Relaxed structures from a DFT study of SiH2OH adsorbed on Ru(0001)

They can include metastable forms and reference structures, such as a clean host or a free molecule. Learned potentials proposed many of the starting structures, and made any amorphous part.

A slab (H3ORu64Si), relaxed in rev-vdW-DF2 with the first 32 atoms held:
69
Lattice="10.8425 0 0 -5.4212 9.3898 0 0 0 22.5" pbc="T T F"
Ru 0 1.565 6
Ru 2.711 1.565 6
Ru 5.421 1.565 6
Ru 8.132 1.565 6
Ru -1.355 3.912 6
Ru 1.355 3.912 6
Ru 4.066 3.912 6
Ru 6.777 3.912 6
Ru -2.711 6.26 6
Ru 0 6.26 6
Ru 2.711 6.26 6
Ru 5.421 6.26 6
Ru -4.066 8.607 6
Ru -1.355 8.607 6
Ru 1.355 8.607 6
Ru 4.066 8.607 6
Ru 1.355 0.783 8.138
Ru 4.066 0.783 8.138
Ru 6.777 0.783 8.138
Ru 9.487 0.783 8.138
Ru 0 3.13 8.138
Ru 2.711 3.13 8.138
Ru 5.421 3.13 8.138
Ru 8.132 3.13 8.138
Ru -1.355 5.477 8.138
Ru 1.355 5.477 8.138
Ru 4.066 5.477 8.138
Ru 6.777 5.477 8.138
Ru -2.711 7.825 8.138
Ru 0 7.825 8.138
Ru 2.711 7.825 8.138
Ru 5.421 7.825 8.138
Ru -1.356 3.905 10.249
Ru 0.01 6.263 10.242
Ru 0.01 1.558 10.273
Ru 2.715 1.56 10.263
Ru 5.423 1.563 10.279
Ru 8.137 1.559 10.271
Ru 1.36 3.91 10.266
Ru 4.075 3.912 10.263
Ru 6.787 3.901 10.264
Ru -2.695 6.254 10.264
Ru 2.721 6.254 10.278
Ru 5.421 6.259 10.257
Ru -4.058 8.602 10.275
Ru -1.347 8.604 10.279
Ru 1.363 8.607 10.272
Ru 4.075 8.605 10.279
Ru 1.348 0.797 12.328
Ru 4.072 0.797 12.327
Ru 6.775 0.783 12.334
Ru 9.492 0.785 12.329
Ru 0 3.134 12.328
Ru 2.712 3.13 12.331
Ru 5.41 3.108 12.33
Ru 8.14 3.105 12.331
Ru 1.345 5.473 12.326
Ru 4.047 5.479 12.331
Ru 0.024 7.829 12.327
Ru 2.712 7.819 12.332
Ru 5.39 7.843 12.326
Ru -1.305 5.454 12.367
Ru 6.726 5.456 12.41
Ru -2.71 7.868 12.372
H 6.46 5.524 14.093
Si -2.633 5.82 14.278
O -2.806 7.524 14.613
H -2.054 7.967 15.05
H -2.551 5.182 15.63

A slab (H3ORu64Si), relaxed in rev-vdW-DF2 with the first 32 atoms held:
69
Lattice="10.8425 0 0 -5.4212 9.3898 0 0 0 22.5" pbc="T T F"
Ru 0 1.565 6
Ru 2.711 1.565 6
Ru 5.421 1.565 6
Ru 8.132 1.565 6
Ru -1.355 3.912 6
Ru 1.355 3.912 6
Ru 4.066 3.912 6
Ru 6.777 3.912 6
Ru -2.711 6.26 6
Ru 0 6.26 6
Ru 2.711 6.26 6
Ru 5.421 6.26 6
Ru -4.066 8.607 6
Ru -1.355 8.607 6
Ru 1.355 8.607 6
Ru 4.066 8.607 6
Ru 1.355 0.783 8.138
Ru 4.066 0.783 8.138
Ru 6.777 0.783 8.138
Ru 9.487 0.783 8.138
Ru 0 3.13 8.138
Ru 2.711 3.13 8.138
Ru 5.421 3.13 8.138
Ru 8.132 3.13 8.138
Ru -1.355 5.477 8.138
Ru 1.355 5.477 8.138
Ru 4.066 5.477 8.138
Ru 6.777 5.477 8.138
Ru -2.711 7.825 8.138
Ru 0 7.825 8.138
Ru 2.711 7.825 8.138
Ru 5.421 7.825 8.138
Ru 0.006 1.566 10.274
Ru 2.718 1.565 10.261
Ru 5.426 1.563 10.273
Ru 8.137 1.566 10.263
Ru -1.342 3.908 10.255
Ru 1.37 3.911 10.279
Ru 4.064 3.914 10.277
Ru 6.778 3.906 10.258
Ru 2.718 6.249 10.273
Ru -2.704 6.253 10.264
Ru 0.006 6.254 10.264
Ru 5.427 6.253 10.266
Ru -4.064 8.604 10.266
Ru -1.345 8.604 10.269
Ru 1.363 8.601 10.259
Ru 4.067 8.601 10.264
Ru 1.381 0.782 12.343
Ru 4.047 0.783 12.346
Ru 2.714 3.121 12.33
Ru 0.018 3.151 12.332
Ru 5.413 3.151 12.332
Ru -1.357 5.476 12.326
Ru 1.358 5.481 12.327
Ru 4.072 5.483 12.329
Ru 6.782 5.475 12.327
Ru -2.709 7.815 12.323
Ru -0.001 7.799 12.344
Ru 2.712 7.79 12.329
Ru 5.427 7.801 12.343
Ru 6.732 0.743 12.409
Ru 9.537 0.749 12.405
Ru 8.139 3.217 12.374
H 5.431 0.016 13.463
H 10.828 0.016 13.461
Si 8.126 1.62 14.096
O 8.116 1.555 15.736
H 8.264 2.374 16.237

A slab (H3ORu64Si), relaxed in rev-vdW-DF2 with the first 32 atoms held:
69
Lattice="10.8425 0 0 -5.4212 9.3898 0 0 0 22.5" pbc="T T F"
Ru 0 1.565 6
Ru 2.711 1.565 6
Ru 5.421 1.565 6
Ru 8.132 1.565 6
Ru -1.355 3.912 6
Ru 1.355 3.912 6
Ru 4.066 3.912 6
Ru 6.777 3.912 6
Ru -2.711 6.26 6
Ru 0 6.26 6
Ru 2.711 6.26 6
Ru 5.421 6.26 6
Ru -4.066 8.607 6
Ru -1.355 8.607 6
Ru 1.355 8.607 6
Ru 4.066 8.607 6
Ru 1.355 0.783 8.138
Ru 4.066 0.783 8.138
Ru 6.777 0.783 8.138
Ru 9.487 0.783 8.138
Ru 0 3.13 8.138
Ru 2.711 3.13 8.138
Ru 5.421 3.13 8.138
Ru 8.132 3.13 8.138
Ru -1.355 5.477 8.138
Ru 1.355 5.477 8.138
Ru 4.066 5.477 8.138
Ru 6.777 5.477 8.138
Ru -2.711 7.825 8.138
Ru 0 7.825 8.138
Ru 2.711 7.825 8.138
Ru 5.421 7.825 8.138
Ru 2.716 1.549 10.233
Ru 0.01 1.568 10.272
Ru 5.425 1.569 10.274
Ru 8.138 1.566 10.268
Ru -1.343 3.911 10.27
Ru 1.361 3.901 10.252
Ru 4.075 3.903 10.254
Ru 6.778 3.912 10.271
Ru -2.705 6.252 10.283
Ru -0.001 6.264 10.252
Ru 2.717 6.265 10.258
Ru 5.437 6.265 10.253
Ru -4.063 8.604 10.278
Ru -1.343 8.603 10.28
Ru 1.366 8.6 10.274
Ru 4.07 8.599 10.273
Ru 1.354 0.789 12.327
Ru 4.073 0.791 12.325
Ru 6.776 0.788 12.329
Ru 9.491 0.788 12.327
Ru -0.016 3.112 12.34
Ru 5.445 3.112 12.34
Ru 8.133 3.139 12.332
Ru -1.371 5.475 12.328
Ru 6.799 5.474 12.328
Ru -2.705 7.825 12.331
Ru -0.01 7.846 12.332
Ru 2.718 7.88 12.335
Ru 5.439 7.851 12.332
Ru 2.71 3.087 12.358
Ru 1.319 5.512 12.411
Ru 4.112 5.518 12.412
Si 2.733 4.612 14.129
H 4.19 5.74 14.088
H 1.208 5.8 14.056
O 2.786 4.589 15.772
H 2.229 3.933 16.223
